Relaxed structures from a DFT study of interstitial H at the C core of the basal 90° Shockley partial in SiC (P63mc)

They can include metastable forms and reference structures, such as a clean host or a free molecule. Learned potentials proposed many of the starting structures, and made any amorphous part.

The defect in the dipole's cell (C448HSi448, charge -1), relaxed in r2SCAN:
897
Lattice="19.5527 -20.1928 -1.5565 17.7566 20.1928 1.5522 0 0 12.3107" pbc="T T T"
Si 8.983 -2.362 -0.151
C 17.573 -17.966 -0.02
Si 19.366 -17.344 -0.018
C 19.452 -15.45 -0.017
Si 15.938 -14.796 -0.015
Si 21.242 -14.825 -0.018
C 15.971 -12.906 -0.013
C 21.283 -12.921 -0.016
Si 14.207 -12.275 -0.012
Si 19.513 -12.289 -0.014
Si 24.854 -12.314 -0.02
C 14.208 -10.404 -0.01
C 19.523 -10.397 -0.011
C 24.867 -10.4 -0.014
Si 12.432 -9.791 -0.011
Si 17.745 -9.766 -0.01
Si 23.086 -9.758 -0.012
Si 28.434 -9.765 -0.014
C 12.419 -7.921 -0.015
C 17.726 -7.874 -0.007
C 23.079 -7.846 -0.008
C 28.443 -7.834 -0.008
Si 8.884 -7.333 -0.023
Si 14.177 -7.284 -0.008
Si 19.494 -7.242 -0.007
Si 24.861 -7.2 -0.007
Si 30.235 -7.209 -0.017
C 8.89 -5.481 -0.043
C 14.143 -5.41 -0.004
C 19.444 -5.352 -0.004
C 24.833 -5.287 -0.002
C 30.26 -5.291 -0.022
Si 10.652 -4.881 -0.006
Si 5.405 -4.804 -0.026
Si 15.884 -4.75 -0.002
Si 21.207 -4.707 -0.006
Si 32.081 -4.691 -0.014
Si 26.621 -4.62 0.032
C 10.663 -3.055 0.011
C 5.468 -2.932 -0.034
C 15.794 -2.86 0.004
C 21.095 -2.811 -0.008
C 32.16 -2.785 -0.02
Si 14.01 -2.256 0.008
Si 3.763 -2.236 -0.017
Si 19.275 -2.198 -0.001
Si 24.646 -2.116 0.014
Si 30.373 -2.109 -0.031
C 13.832 -0.369 0.019
C 3.91 -0.339 -0.015
C 19.068 -0.313 0.002
C 35.994 -0.305 -0.015
C 26.566 -2.685 0.092
Si 12.042 0.223 0.059
Si 27.169 0.539 0.371
Si 9.517 0.188 1.325
C 8.081 -2.943 1.415
Si 25.081 0.537 1.405
C 8.97 2.08 1.434
C 20.223 -17.98 1.524
Si 22.036 -17.365 1.525
C 22.116 -15.466 1.522
C 16.804 -15.433 1.523
Si 23.92 -14.854 1.518
Si 18.583 -14.809 1.521
C 13.326 -12.882 1.528
C 18.623 -12.913 1.524
C 23.953 -12.94 1.52
Si 16.858 -12.282 1.525
Si 22.18 -12.297 1.523
C 11.551 -10.41 1.529
C 16.863 -10.399 1.528
C 22.193 -10.395 1.526
C 27.541 -10.412 1.524
Si 9.774 -9.8 1.527
Si 15.087 -9.777 1.529
Si 20.411 -9.763 1.528
Si 25.763 -9.758 1.525
C 9.769 -7.937 1.516
C 15.069 -7.895 1.531
C 20.395 -7.863 1.532
C 25.764 -7.834 1.53
Si 11.538 -7.327 1.529
Si 16.829 -7.257 1.533
Si 22.171 -7.227 1.531
Si 27.551 -7.191 1.535
C 11.526 -5.476 1.532
C 6.265 -5.434 1.515
C 16.781 -5.373 1.537
C 22.124 -5.332 1.534
C 27.558 -5.27 1.547
Si 8.037 -4.819 1.478
Si 13.257 -4.792 1.536
Si 18.533 -4.727 1.536
Si 23.896 -4.677 1.535
Si 29.385 -4.658 1.532
C 2.881 -2.865 1.532
C 13.203 -2.908 1.546
C 18.424 -2.834 1.539
C 23.781 -2.782 1.538
C 29.454 -2.76 1.531
Si 6.343 -2.32 1.5
Si 11.437 -2.321 1.541
Si 16.62 -2.218 1.549
Si 21.944 -2.175 1.536
Si 33.113 -2.175 1.523
C 6.353 -0.475 1.518
C 1.315 -0.317 1.541
C 21.7 -0.292 1.534
C 33.352 -0.282 1.496
Si 3.119 0.299 1.546
Si 19.9 0.328 1.545
Si 35.152 0.335 1.517
Si 29.923 0.394 1.522
C 3.34 2.192 1.537
C 19.729 2.221 1.546
Si 10.752 2.745 1.527
Si 5.174 2.794 1.53
Si 21.471 2.867 1.543
Si 31.855 2.894 1.54
C 5.243 4.698 1.531
C 10.69 4.654 1.538
C 16.07 4.71 1.547
C 21.399 4.752 1.547
C 31.92 4.78 1.541
Si 7.056 5.296 1.515
Si 12.469 5.308 1.545
Si 17.839 5.354 1.546
Si 28.426 5.46 1.548
C 7.078 7.224 1.53
C 12.445 7.223 1.544
C 17.8 7.251 1.545
C 23.121 7.286 1.549
C 28.426 7.324 1.544
Si 10.655 7.847 1.541
Si 16.014 7.868 1.545
Si 21.344 7.892 1.546
Si 26.652 7.921 1.55
C 10.659 9.768 1.543
C 16.008 9.763 1.545
C 21.332 9.77 1.544
C 26.645 9.78 1.542
Si 14.23 10.399 1.545
Si 19.56 10.399 1.544
Si 24.87 10.393 1.543
C 14.252 12.307 1.546
C 19.573 12.288 1.542
C 24.87 12.26 1.537
Si 16.041 12.929 1.545
Si 21.349 12.904 1.54
C 16.094 14.823 1.545
C 21.385 14.782 1.537
Si 17.891 15.45 1.544
C 17.997 17.346 1.545
Si 16.249 17.993 1.545
Si 27.662 -2.094 1.607
C 11.287 -0.438 1.564
C 16.407 -0.333 1.565
H 7.417 -0.247 1.6
Si 14.578 0.276 1.594
C 14.386 2.173 1.559
C 30.081 2.288 1.557
C 24.911 2.388 1.553
Si 16.155 2.817 1.552
Si 26.662 2.994 1.602
C 26.665 4.849 1.574
Si 23.148 5.408 1.553
C 28.154 -0.24 1.737
C 8.878 -0.528 2.817
Si 8.888 -7.324 3.049
C 8.892 -5.465 3.027
Si 8.917 -2.311 2.971
Si 24.686 -2.12 3.046
C 24.415 -0.237 3.002
C 30.815 -0.25 3.012
Si 32.558 0.36 3.048
Si 7.951 2.694 2.992
C 7.956 4.632 3.034
C 17.568 -17.964 3.059
Si 19.361 -17.341 3.06
C 19.449 -15.447 3.061
Si 15.948 -14.782 3.063
Si 21.24 -14.823 3.059
C 15.977 -12.898 3.065
C 21.282 -12.92 3.061
Si 14.209 -12.277 3.068
Si 19.512 -12.288 3.063
Si 24.857 -12.315 3.057
C 14.21 -10.406 3.069
C 19.522 -10.396 3.067
C 24.869 -10.4 3.064
Si 12.435 -9.795 3.068
Si 17.744 -9.767 3.068
Si 23.087 -9.758 3.065
Si 28.434 -9.764 3.065
C 12.424 -7.93 3.066
C 17.724 -7.875 3.072
C 23.08 -7.846 3.069
C 28.443 -7.833 3.074
Si 14.178 -7.285 3.07
Si 19.493 -7.242 3.071
Si 24.861 -7.201 3.069
Si 30.236 -7.209 3.075
C 14.144 -5.411 3.074
C 19.441 -5.353 3.075
C 24.835 -5.29 3.07
C 30.262 -5.291 3.083
Si 5.418 -4.796 3.063
Si 10.649 -4.844 3.06
Si 15.882 -4.747 3.078
Si 21.204 -4.709 3.073
Si 32.087 -4.699 3.072
Si 26.624 -4.622 3.076
C 10.647 -2.991 3.073
C 5.5 -2.922 3.066
C 15.786 -2.856 3.087
C 21.088 -2.816 3.074
C 32.179 -2.804 3.075
C 26.574 -2.689 3.079
Si 3.785 -2.237 3.073
Si 13.993 -2.249 3.098
Si 19.271 -2.199 3.079
Si 30.411 -2.113 3.068
C 3.943 -0.342 3.099
C 19.055 -0.315 3.078
C 35.987 -0.303 3.069
Si 5.754 0.245 3.102
Si 0.489 0.32 3.085
Si 17.254 0.309 3.093
Si 22.558 0.361 3.052
C 6.067 2.135 3.052
C 11.657 2.106 3.102
C 17.075 2.203 3.088
C 22.357 2.248 3.084
C 32.706 2.255 3.072
C 27.525 2.378 3.148
Si 13.448 2.767 3.099
Si 18.827 2.843 3.083
Si 24.072 2.932 3.103
Si 34.481 2.87 3.07
Si 29.275 3 3.091
C 13.377 4.673 3.086
C 18.744 4.731 3.084
C 24.032 4.803 3.102
C 29.299 4.852 3.082
Si 9.759 5.269 3.072
Si 15.156 5.329 3.086
Si 20.502 5.376 3.085
Si 25.783 5.448 3.108
Si 31.069 5.437 3.08
C 9.759 7.204 3.079
C 15.123 7.236 3.084
C 20.466 7.265 3.084
C 25.771 7.314 3.093
Si 7.979 7.856 3.072
Si 13.334 7.856 3.084
Si 18.685 7.879 3.083
Si 23.996 7.91 3.087
Si 29.311 7.921 3.083
C 13.333 9.765 3.084
C 18.674 9.767 3.083
C 23.986 9.776 3.081
Si 11.554 10.415 3.082
Si 16.9 10.399 3.083
Si 22.216 10.4 3.081
C 11.569 12.341 3.085
C 16.92 12.297 3.083
C 22.223 12.28 3.079
Si 13.367 12.949 3.083
Si 18.702 12.921 3.082
Si 23.999 12.889 3.075
C 13.41 14.849 3.083
C 18.753 14.81 3.082
Si 20.54 15.434 3.08
Si 15.221 15.466 3.083
C 15.323 17.364 3.083
Si 18.903 17.98 3.086
C 13.719 -0.372 3.156
Si 11.799 0.194 3.212
Si 27.874 0.565 3.442
Si 8.44 0.203 4.361
C 8.091 -2.993 4.522
Si 29.966 0.541 4.47
C 8.805 2.092 4.541
C 20.222 -17.977 4.596
Si 22.033 -17.358 4.597
C 22.115 -15.461 4.596
C 16.801 -15.434 4.601
Si 23.919 -14.851 4.591
Si 18.581 -14.808 4.6
C 13.323 -12.889 4.607
C 18.622 -12.912 4.602
C 23.953 -12.937 4.595
Si 16.857 -12.281 4.605
Si 22.179 -12.295 4.599
C 11.552 -10.41 4.607
C 16.862 -10.398 4.608
C 22.193 -10.394 4.604
C 27.54 -10.412 4.601
Si 9.775 -9.803 4.601
Si 15.087 -9.775 4.608
Si 20.411 -9.761 4.606
Si 25.762 -9.756 4.603
C 9.77 -7.941 4.588
C 15.067 -7.893 4.611
C 20.397 -7.861 4.609
C 25.763 -7.831 4.608
Si 11.536 -7.327 4.6
Si 16.828 -7.256 4.611
Si 22.173 -7.224 4.608
Si 27.546 -7.181 4.613
C 11.522 -5.472 4.601
C 6.268 -5.449 4.595
C 16.78 -5.373 4.616
C 22.131 -5.326 4.611
C 27.536 -5.246 4.626
Si 8.039 -4.848 4.567
Si 13.258 -4.8 4.615
Si 18.532 -4.727 4.615
Si 23.907 -4.669 4.608
Si 29.339 -4.607 4.608
C 2.888 -2.862 4.613
C 13.204 -2.922 4.633
C 18.422 -2.835 4.619
C 23.815 -2.766 4.6
C 29.336 -2.632 4.603
Si 11.432 -2.377 4.649
Si 6.409 -2.277 4.591
Si 16.621 -2.218 4.626
Si 21.956 -2.172 4.606
Si 33.124 -2.176 4.605
C 6.618 -0.386 4.647
C 1.343 -0.316 4.631
C 16.419 -0.332 4.634
C 21.7 -0.292 4.583
C 33.352 -0.283 4.602
Si 19.898 0.328 4.606
Si 35.15 0.337 4.61
Si 25.121 0.388 4.601
C 3.362 2.191 4.623
C 14.402 2.176 4.633
C 19.724 2.221 4.621
C 24.959 2.286 4.634
C 30.138 2.391 4.619
Si 10.681 2.676 4.616
Si 5.205 2.778 4.615
Si 16.162 2.821 4.627
Si 21.465 2.867 4.62
Si 31.888 2.937 4.614
C 10.659 4.618 4.62
C 5.255 4.687 4.612
C 16.075 4.712 4.624
C 21.396 4.753 4.623
C 26.663 4.835 4.65
C 31.939 4.809 4.616
Si 7.066 5.287 4.592
Si 12.453 5.29 4.622
Si 17.841 5.356 4.623
Si 23.142 5.42 4.629
Si 28.426 5.45 4.631
C 7.081 7.219 4.607
C 12.438 7.213 4.621
C 17.802 7.252 4.622
C 23.117 7.294 4.625
C 28.427 7.317 4.624
Si 10.654 7.849 4.618
Si 16.015 7.868 4.622
Si 21.342 7.895 4.623
Si 26.653 7.919 4.628
C 10.659 9.77 4.62
C 16.009 9.764 4.621
C 21.331 9.772 4.62
C 26.646 9.778 4.619
Si 14.231 10.402 4.622
Si 19.56 10.401 4.621
Si 24.872 10.395 4.618
C 14.252 12.31 4.622
C 19.575 12.29 4.62
C 24.872 12.265 4.612
Si 16.041 12.93 4.622
Si 21.352 12.908 4.618
C 16.094 14.824 4.622
C 21.393 14.788 4.617
Si 17.891 15.452 4.622
C 17.997 17.349 4.625
Si 16.248 17.994 4.624
Si 27.382 -2.065 4.673
Si 3.166 0.299 4.65
Si 14.603 0.281 4.652
Si 26.669 2.975 4.676
C 26.895 -0.233 4.8
C 11.045 -0.552 4.893
C 9.498 -0.547 5.65
Si 8.988 -2.377 6.013
C 17.57 -17.964 6.132
Si 19.361 -17.339 6.133
C 19.45 -15.446 6.137
Si 15.938 -14.795 6.141
Si 21.24 -14.821 6.135
C 15.971 -12.905 6.143
C 21.282 -12.918 6.138
Si 14.207 -12.275 6.144
Si 19.512 -12.287 6.141
Si 24.854 -12.31 6.134
C 14.208 -10.404 6.146
C 19.522 -10.395 6.144
C 24.867 -10.398 6.141
Si 12.432 -9.791 6.147
Si 17.745 -9.765 6.146
Si 23.086 -9.756 6.143
Si 28.434 -9.764 6.141
C 12.418 -7.922 6.146
C 17.725 -7.874 6.149
C 23.079 -7.845 6.147
C 28.443 -7.834 6.147
Si 8.888 -7.348 6.126
Si 19.494 -7.241 6.149
Si 24.861 -7.2 6.148
Si 30.235 -7.209 6.139
C 8.897 -5.503 6.104
C 30.26 -5.291 6.134
Si 5.418 -4.799 6.129
Si 21.207 -4.707 6.149
Si 32.08 -4.692 6.141
C 5.503 -2.914 6.124
C 21.094 -2.811 6.148
C 32.158 -2.786 6.134
Si 30.372 -2.109 6.124
C 24.237 -0.261 6.105
C 35.998 -0.304 6.141
C 30.634 -0.217 6.076
Si 22.494 0.351 6.132
Si 32.488 0.371 6.119
Si 7.958 2.721 6.107
C 7.958 4.647 6.137
Si 7.979 7.859 6.149
Si 14.176 -7.284 6.151
C 14.14 -5.409 6.158
C 19.443 -5.352 6.152
C 24.833 -5.287 6.153
Si 10.653 -4.89 6.15
Si 15.882 -4.749 6.157
Si 26.621 -4.62 6.187
C 10.666 -3.064 6.173
C 15.788 -2.859 6.167
C 26.566 -2.685 6.247
Si 14.001 -2.255 6.174
Si 3.797 -2.234 6.152
Si 19.274 -2.198 6.155
Si 24.646 -2.116 6.169
C 13.803 -0.368 6.201
C 4.049 -0.342 6.204
C 19.067 -0.312 6.158
Si 5.941 0.242 6.239
Si 0.487 0.323 6.154
Si 17.251 0.31 6.173
C 6.098 2.142 6.175
C 11.695 2.116 6.161
C 17.074 2.203 6.169
C 22.349 2.247 6.154
C 32.693 2.256 6.15
C 27.514 2.355 6.227
Si 13.467 2.788 6.164
Si 18.828 2.841 6.163
Si 24.067 2.936 6.156
Si 29.267 2.948 6.174
Si 34.475 2.868 6.151
C 13.385 4.686 6.162
C 18.744 4.73 6.162
C 24.03 4.805 6.16
C 29.293 4.821 6.168
Si 9.761 5.278 6.152
Si 15.161 5.335 6.161
Si 20.503 5.375 6.162
Si 25.783 5.446 6.182
Si 31.063 5.426 6.158
C 9.76 7.209 6.156
C 15.126 7.239 6.161
C 20.466 7.265 6.162
C 25.771 7.313 6.169
Si 13.335 7.856 6.159
Si 18.685 7.88 6.161
Si 23.996 7.909 6.164
Si 29.311 7.922 6.161
C 13.335 9.763 6.159
C 18.675 9.767 6.16
C 23.987 9.775 6.158
Si 11.556 10.411 6.16
Si 16.9 10.399 6.16
Si 22.215 10.398 6.158
C 11.575 12.33 6.163
C 16.92 12.298 6.16
C 22.223 12.277 6.156
Si 13.37 12.946 6.163
Si 18.703 12.921 6.159
Si 23.998 12.88 6.152
C 13.416 14.846 6.165
C 18.754 14.81 6.159
Si 20.543 15.436 6.158
Si 15.224 15.465 6.162
C 15.329 17.363 6.163
Si 18.91 17.981 6.167
Si 12.003 0.218 6.261
Si 27.169 0.539 6.526
Si 9.429 0.201 7.42
C 8.077 -3.03 7.545
Si 8.036 -4.874 7.625
C 33.347 -0.282 7.648
Si 25.081 0.537 7.56
C 8.972 2.097 7.596
C 20.216 -17.977 7.672
Si 22.027 -17.356 7.671
C 22.113 -15.46 7.673
C 16.804 -15.433 7.678
Si 18.583 -14.808 7.676
Si 23.915 -14.847 7.668
C 13.326 -12.883 7.683
C 18.623 -12.912 7.679
C 23.952 -12.935 7.673
Si 16.857 -12.281 7.681
Si 22.178 -12.295 7.677
C 11.551 -10.411 7.686
C 16.862 -10.399 7.683
C 22.192 -10.394 7.682
C 27.541 -10.411 7.68
Si 9.775 -9.803 7.683
Si 15.087 -9.777 7.685
Si 20.411 -9.762 7.683
Si 25.762 -9.757 7.681
C 9.769 -7.941 7.674
C 15.069 -7.895 7.687
C 20.395 -7.862 7.687
C 25.764 -7.833 7.686
Si 11.535 -7.324 7.69
Si 16.829 -7.257 7.689
Si 22.171 -7.227 7.686
Si 27.55 -7.191 7.691
C 6.26 -5.452 7.67
C 11.517 -5.467 7.699
C 16.781 -5.373 7.694
C 22.124 -5.332 7.689
C 27.558 -5.27 7.702
Si 13.249 -4.787 7.696
Si 18.534 -4.726 7.692
Si 23.896 -4.677 7.69
Si 29.385 -4.658 7.687
C 2.886 -2.869 7.682
C 13.181 -2.899 7.713
C 18.424 -2.834 7.695
C 23.782 -2.782 7.693
C 29.453 -2.76 7.687
Si 6.38 -2.353 7.677
Si 11.407 -2.311 7.706
Si 16.621 -2.217 7.705
Si 21.946 -2.175 7.691
Si 33.111 -2.175 7.676
C 1.33 -0.316 7.689
C 16.408 -0.331 7.722
C 21.701 -0.292 7.688
Si 3.143 0.304 7.697
Si 19.903 0.329 7.699
Si 35.146 0.337 7.667
Si 29.922 0.394 7.677
C 3.344 2.197 7.691
C 14.39 2.177 7.716
C 19.73 2.222 7.701
C 30.08 2.288 7.712
C 24.911 2.388 7.708
Si 5.178 2.796 7.686
Si 10.756 2.753 7.687
Si 16.158 2.821 7.708
Si 21.472 2.867 7.697
Si 31.855 2.894 7.696
C 5.245 4.7 7.685
C 10.691 4.659 7.695
C 16.072 4.713 7.702
C 21.399 4.752 7.702
C 26.665 4.849 7.729
C 31.919 4.78 7.696
Si 7.056 5.306 7.669
Si 12.471 5.312 7.701
Si 17.84 5.356 7.701
Si 23.149 5.408 7.708
Si 28.426 5.46 7.703
C 7.077 7.23 7.686
C 12.446 7.225 7.699
C 17.801 7.252 7.7
C 23.121 7.286 7.703
C 28.427 7.323 7.699
Si 10.655 7.85 7.697
Si 16.014 7.869 7.7
Si 21.344 7.892 7.7
Si 26.652 7.92 7.705
C 10.659 9.77 7.699
C 16.009 9.764 7.699
C 21.332 9.769 7.697
C 26.646 9.78 7.697
Si 14.23 10.4 7.7
Si 19.561 10.399 7.698
Si 24.87 10.39 7.696
C 14.252 12.307 7.701
C 19.575 12.29 7.697
C 24.87 12.256 7.691
Si 16.042 12.929 7.7
Si 21.353 12.906 7.695
C 16.095 14.823 7.7
C 21.395 14.786 7.693
Si 17.892 15.45 7.699
C 17.998 17.346 7.701
Si 16.251 17.994 7.7
Si 27.661 -2.094 7.762
C 11.186 -0.422 7.797
Si 14.585 0.284 7.751
Si 26.662 2.993 7.758
C 6.753 -0.519 7.894
C 28.153 -0.24 7.893
C 8.281 -0.527 8.666
Si 8.809 -2.354 9.088
Si 7.941 2.713 9.138
C 17.567 -17.965 9.213
Si 19.36 -17.342 9.213
C 19.449 -15.448 9.215
Si 15.949 -14.782 9.219
Si 21.239 -14.822 9.214
C 15.977 -12.898 9.221
C 21.282 -12.919 9.216
Si 14.209 -12.277 9.224
Si 19.512 -12.288 9.219
Si 24.855 -12.315 9.213
C 14.209 -10.406 9.224
C 19.522 -10.396 9.222
C 24.868 -10.4 9.219
Si 12.434 -9.794 9.224
Si 17.744 -9.767 9.223
Si 23.087 -9.758 9.221
Si 28.434 -9.764 9.222
C 12.423 -7.928 9.223
C 17.725 -7.876 9.226
C 23.08 -7.846 9.224
C 28.443 -7.833 9.23
Si 8.886 -7.333 9.209
Si 14.178 -7.284 9.225
Si 19.493 -7.242 9.226
Si 24.861 -7.201 9.225
Si 30.235 -7.209 9.231
C 8.882 -5.476 9.19
C 14.142 -5.409 9.229
C 19.443 -5.354 9.23
C 24.835 -5.29 9.226
C 30.262 -5.291 9.238
Si 5.411 -4.812 9.217
Si 10.623 -4.829 9.218
Si 15.882 -4.747 9.233
Si 21.206 -4.709 9.228
Si 32.087 -4.699 9.227
Si 26.624 -4.622 9.232
C 5.492 -2.937 9.22
C 10.579 -2.939 9.232
C 15.784 -2.855 9.242
C 21.09 -2.816 9.229
C 32.179 -2.804 9.23
C 26.574 -2.689 9.234
Si 3.779 -2.246 9.221
Si 19.274 -2.199 9.233
Si 24.687 -2.12 9.201
Si 30.41 -2.113 9.223
C 3.953 -0.347 9.237
C 19.061 -0.315 9.231
C 35.976 -0.302 9.214
C 24.415 -0.237 9.158
C 30.814 -0.25 9.168
Si 0.473 0.323 9.222
Si 17.264 0.311 9.245
Si 22.559 0.361 9.207
Si 32.557 0.36 9.202
C 6.059 2.135 9.209
C 17.079 2.205 9.243
C 22.357 2.248 9.239
C 32.706 2.255 9.228
Si 18.83 2.845 9.238
Si 34.481 2.87 9.225
Si 29.275 2.999 9.247
C 7.952 4.641 9.189
C 13.381 4.681 9.242
C 18.745 4.732 9.239
C 29.299 4.851 9.238
Si 9.758 5.273 9.228
Si 15.159 5.334 9.242
Si 20.503 5.377 9.24
Si 31.07 5.437 9.236
C 9.758 7.206 9.234
C 15.124 7.238 9.24
C 20.466 7.265 9.239
C 25.772 7.314 9.248
Si 7.978 7.859 9.228
Si 13.334 7.857 9.24
Si 18.686 7.88 9.238
Si 23.996 7.909 9.242
Si 29.311 7.92 9.239
C 13.333 9.765 9.24
C 18.675 9.767 9.237
C 23.986 9.774 9.236
Si 11.554 10.415 9.238
Si 16.9 10.399 9.238
Si 22.214 10.395 9.236
C 11.569 12.341 9.241
C 16.92 12.297 9.238
C 22.22 12.274 9.234
Si 13.367 12.948 9.238
Si 18.702 12.92 9.236
Si 23.994 12.875 9.229
C 13.41 14.849 9.238
C 18.754 14.808 9.236
Si 20.542 15.431 9.233
Si 15.22 15.465 9.237
C 15.32 17.363 9.235
Si 18.908 17.98 9.237
Si 13.991 -2.247 9.254
C 13.726 -0.365 9.311
Si 5.757 0.241 9.268
C 11.671 2.12 9.259
C 27.525 2.378 9.304
Si 13.459 2.78 9.256
Si 24.072 2.932 9.258
C 24.032 4.804 9.257
Si 25.784 5.448 9.263
Si 11.842 0.218 9.376
Si 27.874 0.565 9.598
Si 8.323 0.207 10.495
Si 29.967 0.54 10.626
Si 23.917 -14.85 10.747
C 9.767 -7.937 10.75
C 11.514 -5.459 10.749
Si 8.023 -4.853 10.726
C 8.055 -2.993 10.68
C 21.701 -0.293 10.738
C 8.788 2.076 10.673
Si 7.061 5.286 10.749
C 20.22 -17.98 10.751
Si 22.029 -17.361 10.751
C 22.114 -15.463 10.751
C 16.802 -15.435 10.757
Si 18.583 -14.81 10.757
C 13.323 -12.889 10.762
C 18.623 -12.914 10.758
C 23.952 -12.938 10.751
Si 16.858 -12.282 10.761
Si 22.179 -12.296 10.755
C 11.551 -10.41 10.762
C 16.863 -10.399 10.763
C 22.193 -10.395 10.759
C 27.54 -10.413 10.757
Si 9.774 -9.801 10.76
Si 15.087 -9.775 10.763
Si 20.412 -9.762 10.761
Si 25.762 -9.757 10.759
C 15.069 -7.894 10.764
C 20.397 -7.861 10.764
C 25.763 -7.832 10.764
Si 11.533 -7.32 10.753
Si 16.829 -7.257 10.765
Si 22.174 -7.224 10.764
Si 27.546 -7.182 10.769
C 6.259 -5.458 10.752
C 16.782 -5.374 10.769
C 22.131 -5.326 10.766
C 27.536 -5.246 10.781
Si 13.255 -4.798 10.768
Si 18.534 -4.727 10.769
Si 23.908 -4.67 10.764
Si 29.339 -4.607 10.764
C 2.872 -2.869 10.755
C 13.192 -2.919 10.779
C 18.426 -2.835 10.772
C 23.815 -2.766 10.756
C 29.336 -2.632 10.759
Si 11.419 -2.362 10.8
Si 6.364 -2.293 10.762
Si 16.627 -2.217 10.777
Si 21.957 -2.173 10.761
Si 33.123 -2.176 10.759
Si 27.382 -2.065 10.829
C 6.548 -0.397 10.817
C 1.304 -0.317 10.759
C 16.434 -0.331 10.782
C 33.351 -0.283 10.757
Si 3.102 0.304 10.764
Si 14.628 0.286 10.8
Si 19.9 0.328 10.761
Si 35.148 0.336 10.763
Si 25.121 0.387 10.757
C 3.342 2.196 10.763
C 14.41 2.181 10.786
C 19.725 2.221 10.776
C 24.959 2.286 10.789
C 30.139 2.391 10.775
Si 10.683 2.675 10.77
Si 5.183 2.796 10.759
Si 16.168 2.825 10.782
Si 21.465 2.867 10.775
Si 31.889 2.936 10.77
Si 26.668 2.975 10.831
C 10.654 4.615 10.773
C 5.246 4.697 10.76
C 16.077 4.715 10.779
C 21.396 4.753 10.778
C 26.663 4.835 10.805
C 31.939 4.808 10.772
Si 12.452 5.29 10.778
Si 17.844 5.358 10.778
Si 23.142 5.42 10.784
Si 28.426 5.449 10.787
C 7.08 7.218 10.763
C 12.436 7.213 10.777
C 17.803 7.253 10.777
C 23.117 7.294 10.781
C 28.427 7.316 10.78
Si 10.652 7.848 10.774
Si 16.016 7.869 10.777
Si 21.342 7.894 10.778
Si 26.653 7.919 10.784
C 10.658 9.769 10.776
C 16.009 9.765 10.777
C 21.33 9.77 10.776
C 26.646 9.778 10.776
Si 14.231 10.402 10.777
Si 19.559 10.399 10.776
Si 24.871 10.391 10.774
C 14.251 12.31 10.777
C 19.573 12.288 10.775
C 24.87 12.259 10.768
Si 16.041 12.929 10.776
Si 21.349 12.902 10.773
C 16.093 14.823 10.776
C 21.389 14.78 10.771
Si 17.889 15.45 10.774
C 17.992 17.347 10.772
Si 16.244 17.994 10.774
C 11.037 -0.533 11.005
C 26.895 -0.233 10.955
C 9.49 -0.549 11.711
C 30.637 -0.217 12.232
C 24.237 -0.261 12.261
Si 0.48 0.321 12.307
Si 5.712 0.265 12.309
Si 17.253 0.31 12.329
Si 22.494 0.351 12.288
Si 32.491 0.37 12.276
C 6.052 2.148 12.305
C 11.7 2.118 12.306
C 17.075 2.203 12.324
C 22.348 2.247 12.31
C 32.694 2.256 12.307
Si 7.939 2.691 12.26
Si 13.47 2.791 12.317
Si 18.829 2.841 12.319
Si 24.066 2.936 12.312
Si 29.267 2.948 12.33
Si 34.478 2.867 12.307
C 7.951 4.629 12.289
C 13.386 4.687 12.316
C 18.745 4.73 12.318
C 24.029 4.805 12.316
C 29.293 4.82 12.324
Si 9.755 5.27 12.308
Si 15.162 5.336 12.316
Si 20.503 5.375 12.318
Si 25.783 5.446 12.337
Si 31.063 5.426 12.313
C 9.758 7.204 12.311
C 15.126 7.239 12.316
C 20.466 7.264 12.318
C 25.771 7.313 12.325
Si 7.978 7.856 12.306
Si 13.335 7.855 12.314
Si 18.685 7.879 12.317
Si 23.996 7.909 12.32
Si 29.311 7.922 12.316
C 13.335 9.762 12.315
C 18.674 9.766 12.316
C 23.986 9.775 12.315
Si 11.556 10.41 12.315
Si 16.9 10.398 12.316
Si 22.214 10.395 12.314
C 11.575 12.329 12.318
C 16.918 12.297 12.316
C 22.219 12.274 12.312
Si 13.369 12.946 12.318
Si 18.7 12.919 12.314
Si 23.995 12.874 12.308
C 13.416 14.846 12.32
C 18.749 14.808 12.313
Si 20.535 15.43 12.31
Si 15.223 15.464 12.317
C 15.329 17.363 12.317
Si 18.896 17.979 12.311
C 27.514 2.355 12.383
